Relaxed structures: Fm-3m Al(110) on Fm-3m Co2MnSi(110)

2 cells of Al(110) on 1 of Co2MnSi(110), with [001] along [1-10]; the film is strained by −0.9% and −0.9% in the plane and +1.1% along its normal. The learned potential PET-MAD placed the film on the substrate, for up to three pairs of terminations. DFT then relaxed up to 6 Å on each side of the interface, with the rest of the substrate held and the rest of the film rigid, and the same atoms of each slab alone.

The interface (Al18Co12Mn6Si6), relaxed in r2SCAN+rVV10:
42
Lattice="3.9407 0 0 0 5.573 0 0 0 38.4" pbc="T T F"
Si 1.97 0 7.681
Co 0 1.393 7.681
Mn 1.97 2.787 7.681
Co 0 4.18 7.681
Mn 0 0 9.651
Co 1.97 1.393 9.651
Si 0 2.787 9.651
Co 1.97 4.18 9.651
Si 1.97 0 11.621
Co 0 1.393 11.621
Mn 1.97 2.787 11.621
Co 0 4.18 11.621
Mn 3.938 0 13.586
Co 1.968 1.389 13.593
Si 3.94 2.787 13.595
Co 1.968 4.185 13.592
Mn 1.973 2.787 15.533
Si 1.973 0.001 15.578
Co 0.002 1.366 15.578
Co 0.002 4.209 15.578
Si 0.002 2.787 17.401
Co 1.973 1.448 17.552
Co 1.973 4.126 17.552
Mn 0.001 0.001 17.673
Al 1.972 0.002 19.505
Al 1.971 2.788 19.523
Al 0.001 1.394 20.875
Al 0.001 4.184 20.874
Al 1.972 0.002 22.303
Al 1.972 2.789 22.311
Al 0.001 1.397 23.72
Al 0.001 4.18 23.719
Al 1.972 0.002 25.184
Al 1.972 2.788 25.184
Al 0 1.392 26.633
Al 0 4.178 26.633
Al 1.972 2.782 28.021
Al 1.972 5.569 28.021
Al 0.002 1.383 29.496
Al 0.002 4.17 29.496
Al 1.973 2.774 30.839
Al 1.973 5.561 30.839

The strained slab of Fm-3m Al(110) alone (Al18), relaxed in r2SCAN+rVV10:
18
Lattice="3.9407 0 0 0 5.573 0 0 0 25.6" pbc="T T F"
Al 1.97 0.018 7.155
Al 1.97 2.804 7.155
Al 3.94 1.411 8.457
Al 0 4.197 8.457
Al 1.97 0.018 9.925
Al 1.97 2.804 9.925
Al 0 1.411 11.329
Al 0 4.197 11.329
Al 1.97 0.018 12.794
Al 1.97 2.804 12.794
Al 3.939 1.408 14.243
Al 3.939 4.194 14.243
Al 1.971 0.011 15.631
Al 1.971 2.798 15.631
Al 0.001 1.399 17.106
Al 0.001 4.185 17.106
Al 1.972 0.003 18.449
Al 1.972 2.79 18.449
